Relaxed structures from a DFT study of As on Ga's site at the Ga core of the 30° Shockley partial in GaAs (F-43m)

They can include metastable forms and reference structures, such as a clean host or a free molecule. Learned potentials proposed many of the starting structures, and made any amorphous part.

The defect in the perfect supercell (As289Ga287, charge +2), relaxed in r2SCAN:
576
Lattice="20.8284 -19.6372 0 20.8284 19.6372 0 0 0 16.0337" pbc="T T T"
Ga 20.828 -19.633 0
As 20.828 -17.177 -0.001
Ga 23.142 -16.364 0.001
As 16.201 -13.902 -0.001
As 23.141 -13.907 0
Ga 18.515 -13.088 0
Ga 25.455 -13.093 0.002
As 11.572 -10.632 -0.001
As 18.515 -10.632 -0.001
As 25.451 -10.635 0.002
Ga 13.886 -9.818 0
Ga 20.829 -9.817 0
Ga 27.763 -9.822 0.006
As 13.887 -7.361 -0.001
As 20.832 -7.361 -0.001
Ga 9.256 -6.547 0.001
Ga 16.201 -6.546 0
Ga 23.145 -6.544 0
Ga 30.084 -6.492 0.049
As 9.257 -4.09 0
As 16.201 -4.09 -0.001
As 23.145 -4.088 -0.001
As 30.112 -4.05 0.001
Ga 4.627 -3.274 0.001
Ga 11.571 -3.276 0
Ga 18.516 -3.275 0
Ga 25.458 -3.27 0.001
As 4.627 -0.818 0
As 11.572 -0.819 0
As 18.516 -0.819 -0.001
As 25.459 -0.815 0
As 39.342 -0.806 -0.002
Ga 6.941 -0.005 0.001
Ga 13.886 -0.005 0
Ga 20.83 0 0
As 6.941 2.451 0
As 13.886 2.453 -0.001
As 20.83 2.456 -0.001
As 27.771 2.459 -0.001
As 34.715 2.468 0.001
Ga 9.256 3.263 0.002
Ga 16.202 3.264 -0.001
Ga 23.143 3.274 0
Ga 30.084 3.277 0.001
Ga 37.029 3.278 0
As 9.255 5.72 0.001
As 16.203 5.721 0
As 23.143 5.73 0
As 30.085 5.734 0
Ga 11.569 6.534 0.003
Ga 18.516 6.542 0.001
Ga 25.457 6.547 0
Ga 32.399 6.548 0.001
As 11.57 8.994 0.001
As 18.518 9.001 0.001
As 25.457 9.003 0
Ga 20.831 9.82 0
Ga 27.77 9.819 0
As 20.829 12.276 0.001
As 27.77 12.275 0
Ga 23.143 13.094 0.002
As 23.141 15.549 0
Ga 13.918 9.764 0.056
As 13.932 12.255 0.082
Ga 19.67 -16.362 2.005
As 19.671 -13.906 2.004
As 26.612 -13.911 2.004
Ga 15.043 -13.089 2.005
Ga 21.985 -13.09 2.005
As 15.044 -10.632 2.004
As 21.984 -10.634 2.005
As 28.925 -10.639 2.006
Ga 10.413 -9.818 2.005
Ga 17.358 -9.817 2.004
Ga 24.296 -9.817 2.007
As 10.414 -7.362 2.004
As 17.359 -7.361 2.003
As 24.304 -7.361 2.002
As 31.234 -7.37 2.018
Ga 12.728 -6.547 2.005
Ga 19.674 -6.546 2.003
Ga 26.618 -6.542 2.002
Ga 33.514 -6.49 2.032
As 5.784 -4.09 2.004
As 12.729 -4.09 2.004
As 19.674 -4.09 2.003
As 26.62 -4.087 2.002
As 33.542 -4.049 1.984
Ga 8.098 -3.276 2.005
Ga 15.043 -3.275 2.004
Ga 21.987 -3.272 2.004
Ga 28.933 -3.262 2.002
Ga 35.869 -3.272 2.003
As 1.155 -0.816 2.003
As 8.099 -0.82 2.005
As 15.044 -0.819 2.004
As 21.987 -0.816 2.003
As 28.928 -0.807 2.005
As 35.868 -0.812 2.001
Ga 3.469 -0.001 2.005
Ga 10.413 -0.006 2.005
Ga 17.358 -0.004 2.004
Ga 24.301 0.001 2.004
Ga 31.244 0.002 2.001
Ga 38.181 0.004 2.004
As 10.414 2.45 2.005
As 3.47 2.455 2.004
As 17.359 2.452 2.004
As 24.3 2.457 2.004
As 31.243 2.461 2.003
As 38.185 2.461 2.004
Ga 5.784 3.27 2.005
Ga 12.727 3.263 2.005
Ga 19.673 3.271 2.005
Ga 26.614 3.275 2.004
Ga 33.555 3.278 2.006
As 12.729 5.72 2.006
As 19.673 5.728 2.004
As 26.614 5.731 2.004
As 33.557 5.735 2.004
Ga 8.097 6.54 2.005
Ga 15.051 6.51 2.017
Ga 21.987 6.546 2.005
Ga 28.927 6.548 2.005
As 15.069 8.959 2.046
As 21.987 9.003 2.004
As 28.928 9.004 2.004
Ga 10.412 9.803 2.005
Ga 17.366 9.817 2.007
Ga 24.3 9.82 2.005
As 17.344 12.278 1.998
As 24.298 12.276 2.005
Ga 19.665 13.096 2.002
Ga 26.612 13.091 2.005
As 19.664 15.552 2
Ga 21.981 16.365 2.003
As 20.828 -17.179 4.008
Ga 23.142 -16.364 4.009
As 16.2 -13.905 4.008
As 23.142 -13.908 4.008
Ga 18.514 -13.089 4.009
Ga 25.456 -13.092 4.009
As 11.572 -10.632 4.008
As 18.514 -10.633 4.008
As 25.456 -10.636 4.008
Ga 13.886 -9.818 4.008
Ga 20.828 -9.817 4.009
Ga 27.768 -9.818 4.01
As 13.887 -7.361 4.008
As 20.831 -7.361 4.007
As 27.769 -7.362 4.009
Ga 9.255 -6.547 4.009
Ga 16.201 -6.546 4.008
Ga 23.145 -6.543 4.007
Ga 30.078 -6.537 4.018
As 9.256 -4.091 4.008
As 16.202 -4.09 4.008
As 23.145 -4.088 4.007
As 30.085 -4.082 4.008
As 37.026 -4.082 4.008
Ga 4.626 -3.273 4.008
Ga 11.571 -3.276 4.009
Ga 18.517 -3.276 4.008
Ga 25.459 -3.272 4.007
Ga 32.398 -3.262 4.006
As 4.627 -0.817 4.008
As 11.572 -0.82 4.009
As 18.517 -0.821 4.006
As 25.458 -0.816 4.008
As 32.398 -0.807 4.01
As 39.341 -0.813 4.007
Ga -0.002 0.002 4.008
Ga 6.941 -0.002 4.009
Ga 13.886 -0.006 4.009
Ga 20.83 -0.001 4.008
Ga 27.77 0.005 4.01
Ga 34.714 0.004 4.007
As 6.942 2.454 4.008
As 13.887 2.451 4.009
As 20.831 2.456 4.008
As 27.771 2.46 4.008
As 34.714 2.461 4.008
Ga 9.256 3.269 4.009
Ga 16.204 3.258 4.013
Ga 23.144 3.274 4.009
Ga 30.084 3.276 4.008
Ga 37.027 3.276 4.008
As 9.257 5.726 4.008
As 16.208 5.712 4.019
As 23.144 5.729 4.008
As 30.085 5.733 4.007
Ga 11.571 6.54 4.009
Ga 18.517 6.545 4.009
Ga 25.457 6.548 4.008
Ga 32.399 6.548 4.009
As 11.571 8.999 4.011
As 18.52 9.004 4.011
As 25.457 9.003 4.008
Ga 13.882 9.816 4.013
Ga 20.833 9.821 4.01
Ga 27.77 9.819 4.009
As 13.884 12.278 3.999
As 20.823 12.277 4.007
As 27.77 12.275 4.009
Ga 16.197 13.101 4.008
Ga 23.139 13.094 4.008
As 23.139 15.549 4.007
Ga 18.513 16.369 4.008
Ga 19.67 -16.362 6.013
As 19.671 -13.906 6.012
As 26.614 -13.909 6.012
Ga 15.042 -13.088 6.012
Ga 21.985 -13.09 6.013
As 15.043 -10.632 6.012
As 21.985 -10.635 6.012
As 28.927 -10.637 6.012
Ga 10.413 -9.818 6.013
Ga 17.357 -9.817 6.012
Ga 24.298 -9.818 6.013
Ga 31.238 -9.818 6.013
As 10.414 -7.362 6.012
As 17.36 -7.361 6.012
As 24.299 -7.362 6.012
As 31.242 -7.361 6.013
Ga 12.729 -6.547 6.013
Ga 19.674 -6.545 6.013
Ga 26.61 -6.543 6.013
Ga 33.555 -6.539 6.013
As 5.783 -4.089 6.012
As 12.729 -4.091 6.012
As 19.675 -4.09 6.012
As 26.614 -4.087 6.013
As 33.554 -4.083 6.013
Ga 8.098 -3.275 6.013
Ga 15.043 -3.276 6.013
Ga 21.988 -3.272 6.013
Ga 28.927 -3.269 6.013
Ga 35.868 -3.268 6.013
As 1.155 -0.815 6.012
As 8.099 -0.818 6.012
As 15.045 -0.82 6.012
As 21.987 -0.817 6.012
As 28.928 -0.812 6.013
As 35.869 -0.811 6.012
Ga 3.47 0 6.013
Ga 10.413 -0.004 6.013
Ga 17.361 -0.011 6.013
Ga 24.3 0 6.013
Ga 31.24 0.008 6.013
Ga 38.184 0.003 6.013
As 17.364 2.443 6.012
As 3.471 2.456 6.012
As 10.415 2.453 6.012
As 24.301 2.457 6.012
As 31.241 2.463 6.012
As 38.185 2.459 6.012
Ga 5.784 3.271 6.013
Ga 12.729 3.267 6.013
Ga 19.674 3.271 6.013
Ga 26.613 3.276 6.013
Ga 33.556 3.276 6.013
As 12.729 5.725 6.012
As 19.675 5.729 6.012
As 26.614 5.732 6.012
As 33.557 5.733 6.012
Ga 8.099 6.543 6.013
Ga 15.042 6.542 6.012
Ga 21.988 6.547 6.013
Ga 28.927 6.547 6.013
As 15.044 9.004 6.012
As 21.99 9.003 6.012
As 28.928 9.004 6.012
Ga 17.358 9.822 6.013
Ga 24.302 9.821 6.013
As 17.352 12.278 6.012
As 24.295 12.277 6.012
Ga 19.668 13.096 6.013
Ga 26.61 13.092 6.013
As 19.669 15.551 6.012
Ga 21.983 16.367 6.013
Ga 20.827 -19.635 8.017
As 20.828 -17.179 8.016
Ga 23.142 -16.363 8.017
As 16.2 -13.904 8.015
As 23.143 -13.908 8.016
Ga 18.514 -13.089 8.016
Ga 25.456 -13.092 8.016
As 11.572 -10.632 8.016
As 18.515 -10.633 8.015
As 25.456 -10.635 8.016
Ga 13.886 -9.817 8.016
Ga 20.828 -9.817 8.016
Ga 27.768 -9.818 8.015
As 13.887 -7.361 8.016
As 20.832 -7.361 8.017
As 27.769 -7.362 8.015
Ga 9.255 -6.547 8.016
Ga 16.201 -6.546 8.017
Ga 23.145 -6.543 8.018
Ga 30.078 -6.537 8.008
As 9.257 -4.09 8.016
As 16.202 -4.09 8.016
As 23.146 -4.088 8.017
As 30.086 -4.082 8.017
As 37.026 -4.082 8.017
Ga 4.626 -3.273 8.017
Ga 11.571 -3.276 8.016
Ga 18.517 -3.276 8.017
Ga 25.459 -3.271 8.019
Ga 32.398 -3.262 8.021
As 4.627 -0.817 8.016
As 11.572 -0.82 8.016
As 18.517 -0.82 8.018
As 25.458 -0.815 8.017
As 32.398 -0.806 8.015
As 39.341 -0.812 8.017
Ga 6.941 -0.002 8.017
Ga 13.886 -0.006 8.016
Ga 20.83 0 8.017
Ga 27.77 0.005 8.017
Ga 34.714 0.004 8.019
As 6.942 2.454 8.016
As 13.887 2.451 8.015
As 20.831 2.456 8.016
As 27.771 2.461 8.016
As 34.714 2.461 8.016
Ga 9.256 3.269 8.016
Ga 16.204 3.258 8.012
Ga 23.144 3.274 8.017
Ga 30.084 3.277 8.018
Ga 37.027 3.277 8.017
As 9.257 5.726 8.016
As 16.208 5.713 8.005
As 23.144 5.73 8.016
As 30.085 5.733 8.017
Ga 11.571 6.54 8.016
Ga 18.517 6.545 8.016
Ga 25.457 6.548 8.017
Ga 32.399 6.549 8.016
As 11.571 8.999 8.014
As 18.52 9.004 8.013
As 25.458 9.004 8.017
Ga 13.883 9.817 8.012
Ga 20.833 9.822 8.015
Ga 27.771 9.82 8.017
As 13.884 12.278 8.027
As 20.823 12.278 8.018
As 27.77 12.275 8.016
Ga 16.197 13.102 8.018
Ga 23.139 13.095 8.018
As 23.14 15.55 8.017
Ga 18.513 16.369 8.018
Ga 19.671 -16.361 10.021
As 19.672 -13.905 10.019
As 26.613 -13.91 10.02
Ga 15.043 -13.088 10.02
Ga 21.985 -13.09 10.02
As 15.044 -10.632 10.02
As 21.984 -10.634 10.019
As 28.925 -10.638 10.019
Ga 10.413 -9.818 10.021
Ga 17.358 -9.817 10.02
Ga 24.296 -9.817 10.018
As 10.414 -7.361 10.02
As 17.359 -7.361 10.02
As 24.305 -7.361 10.022
As 31.234 -7.37 10.007
Ga 12.728 -6.546 10.021
Ga 19.674 -6.545 10.021
Ga 26.619 -6.542 10.024
Ga 33.514 -6.489 9.994
As 5.784 -4.09 10.02
As 12.729 -4.09 10.02
As 19.674 -4.09 10.021
As 26.621 -4.086 10.023
As 33.542 -4.048 10.043
Ga 8.098 -3.276 10.021
Ga 15.043 -3.275 10.021
Ga 21.987 -3.272 10.021
Ga 28.934 -3.262 10.025
Ga 35.869 -3.272 10.023
As 1.156 -0.815 10.021
As 8.099 -0.819 10.02
As 15.044 -0.818 10.021
As 21.987 -0.816 10.021
As 28.929 -0.807 10.02
As 35.868 -0.811 10.024
Ga 3.47 -0.001 10.021
Ga 10.413 -0.006 10.02
Ga 17.359 -0.004 10.021
Ga 24.301 0.001 10.022
Ga 31.245 0.003 10.026
Ga 38.181 0.004 10.022
As 3.47 2.455 10.02
As 10.414 2.45 10.019
As 17.36 2.452 10.02
As 24.301 2.457 10.021
As 31.243 2.462 10.021
As 38.185 2.461 10.02
Ga 5.784 3.27 10.021
Ga 12.727 3.264 10.02
Ga 19.673 3.271 10.021
Ga 26.614 3.275 10.022
Ga 33.556 3.279 10.02
As 12.729 5.721 10.018
As 19.674 5.728 10.019
As 26.614 5.731 10.021
As 33.557 5.736 10.02
Ga 8.097 6.541 10.02
Ga 15.051 6.51 10.008
Ga 21.987 6.547 10.021
Ga 28.927 6.548 10.021
As 15.069 8.96 9.978
As 21.987 9.003 10.02
As 28.928 9.005 10.021
Ga 10.412 9.803 10.02
Ga 17.366 9.817 10.018
Ga 24.3 9.82 10.021
As 17.344 12.278 10.027
As 24.299 12.276 10.02
Ga 19.666 13.097 10.024
Ga 26.613 13.091 10.021
As 19.665 15.552 10.024
Ga 21.981 16.366 10.022
As 13.932 12.257 11.942
Ga 20.829 -19.633 12.025
As 20.828 -17.177 12.024
Ga 23.142 -16.363 12.024
As 16.201 -13.901 12.024
As 23.142 -13.907 12.024
Ga 18.516 -13.088 12.024
Ga 25.455 -13.093 12.024
As 11.572 -10.632 12.025
As 18.516 -10.632 12.024
As 25.451 -10.634 12.022
Ga 13.886 -9.818 12.025
Ga 20.829 -9.817 12.025
Ga 27.763 -9.822 12.019
As 13.887 -7.361 12.024
As 20.832 -7.361 12.025
As 27.784 -7.361 12.031
Ga 9.256 -6.547 12.025
Ga 16.201 -6.546 12.025
Ga 23.146 -6.543 12.026
Ga 30.084 -6.491 11.978
As 9.257 -4.09 12.025
As 16.201 -4.089 12.025
As 23.145 -4.088 12.025
As 30.113 -4.049 12.025
As 37.014 -4.047 12.049
Ga 4.627 -3.274 12.025
Ga 11.571 -3.276 12.025
Ga 18.516 -3.274 12.025
Ga 25.458 -3.27 12.025
As 4.627 -0.818 12.024
As 11.572 -0.819 12.025
As 18.516 -0.818 12.025
As 25.459 -0.814 12.025
As 32.401 -0.805 12.028
As 39.343 -0.806 12.025
Ga 6.941 -0.004 12.025
Ga 13.886 -0.004 12.025
Ga 20.83 0 12.025
Ga 27.773 0.003 12.028
Ga 34.71 0.012 12.03
As 6.941 2.452 12.024
As 13.887 2.453 12.025
As 20.83 2.456 12.025
As 27.771 2.46 12.025
As 34.715 2.47 12.023
Ga 9.256 3.263 12.024
Ga 16.202 3.265 12.026
Ga 23.143 3.274 12.026
Ga 30.084 3.277 12.025
Ga 37.029 3.279 12.025
As 9.255 5.72 12.023
As 16.203 5.722 12.023
As 23.143 5.73 12.025
As 30.085 5.734 12.024
Ga 11.569 6.535 12.022
Ga 18.516 6.543 12.024
Ga 25.457 6.548 12.026
Ga 32.399 6.548 12.025
As 11.57 8.995 12.023
As 18.518 9.001 12.023
As 25.457 9.003 12.025
Ga 13.918 9.764 11.969
Ga 20.831 9.82 12.025
Ga 27.77 9.82 12.026
As 20.829 12.277 12.023
As 27.77 12.276 12.025
Ga 16.242 13.148 12.049
Ga 23.143 13.094 12.025
As 23.141 15.549 12.025
Ga 18.508 16.377 12.029
Ga 32.457 -3.268 12.127
Ga 19.671 -16.361 14.029
As 19.672 -13.904 14.028
As 26.599 -13.925 14.029
Ga 15.043 -13.088 14.029
Ga 21.986 -13.09 14.029
As 28.876 -10.679 14.029
As 15.044 -10.631 14.029
As 21.986 -10.634 14.028
Ga 31.175 -9.874 14.03
Ga 10.413 -9.818 14.03
Ga 17.358 -9.817 14.029
Ga 24.299 -9.817 14.03
As 10.414 -7.361 14.029
As 17.359 -7.361 14.029
As 24.305 -7.361 14.029
As 31.149 -7.384 14.029
Ga 12.728 -6.547 14.029
Ga 19.674 -6.545 14.029
Ga 26.617 -6.538 14.03
As 33.555 -4.283 14.031
As 5.784 -4.09 14.029
As 12.729 -4.09 14.029
As 19.674 -4.089 14.029
As 26.615 -4.085 14.029
Ga 8.098 -3.275 14.03
Ga 15.043 -3.275 14.029
Ga 21.987 -3.272 14.03
Ga 28.93 -3.274 14.03
Ga 35.752 -3.267 14.03
As 1.154 -0.816 14.029
As 8.099 -0.819 14.029
As 15.044 -0.818 14.029
As 21.987 -0.816 14.029
As 28.933 -0.813 14.029
As 35.867 -0.803 14.029
Ga 3.468 -0.005 14.03
Ga 10.413 -0.005 14.03
Ga 17.359 -0.005 14.03
Ga 24.301 0.001 14.03
Ga 31.247 0.01 14.03
Ga 38.179 0.004 14.03
As 3.465 2.45 14.029
As 10.415 2.452 14.029
As 17.36 2.451 14.029
As 24.301 2.457 14.029
As 31.241 2.467 14.029
As 38.185 2.464 14.029
Ga 5.778 3.259 14.03
Ga 12.728 3.268 14.029
Ga 19.673 3.271 14.03
Ga 26.614 3.275 14.03
Ga 33.556 3.278 14.03
As 12.729 5.727 14.029
As 19.672 5.728 14.029
As 26.614 5.731 14.029
As 33.557 5.736 14.029
Ga 8.083 6.509 14.03
Ga 15.046 6.535 14.029
Ga 21.986 6.546 14.03
Ga 28.927 6.548 14.03
As 15.046 8.995 14.028
As 21.987 9.002 14.029
As 28.928 9.004 14.029
Ga 17.359 9.805 14.03
Ga 24.3 9.82 14.03
As 12.728 11.755 14.029
As 17.372 12.269 14.029
As 24.298 12.276 14.029
Ga 19.683 13.1 14.03
Ga 26.612 13.091 14.03
As 19.669 15.554 14.029
Ga 21.984 16.366 14.03
Ga 32.455 -3.269 15.937
As 27.784 -7.361 16.027
As 37.014 -4.048 16.009
As 32.401 -0.806 16.031
Ga 27.773 0.003 16.032
Ga 34.71 0.011 16.03
Ga 16.241 13.147 16.011
Ga 18.507 16.376 16.03
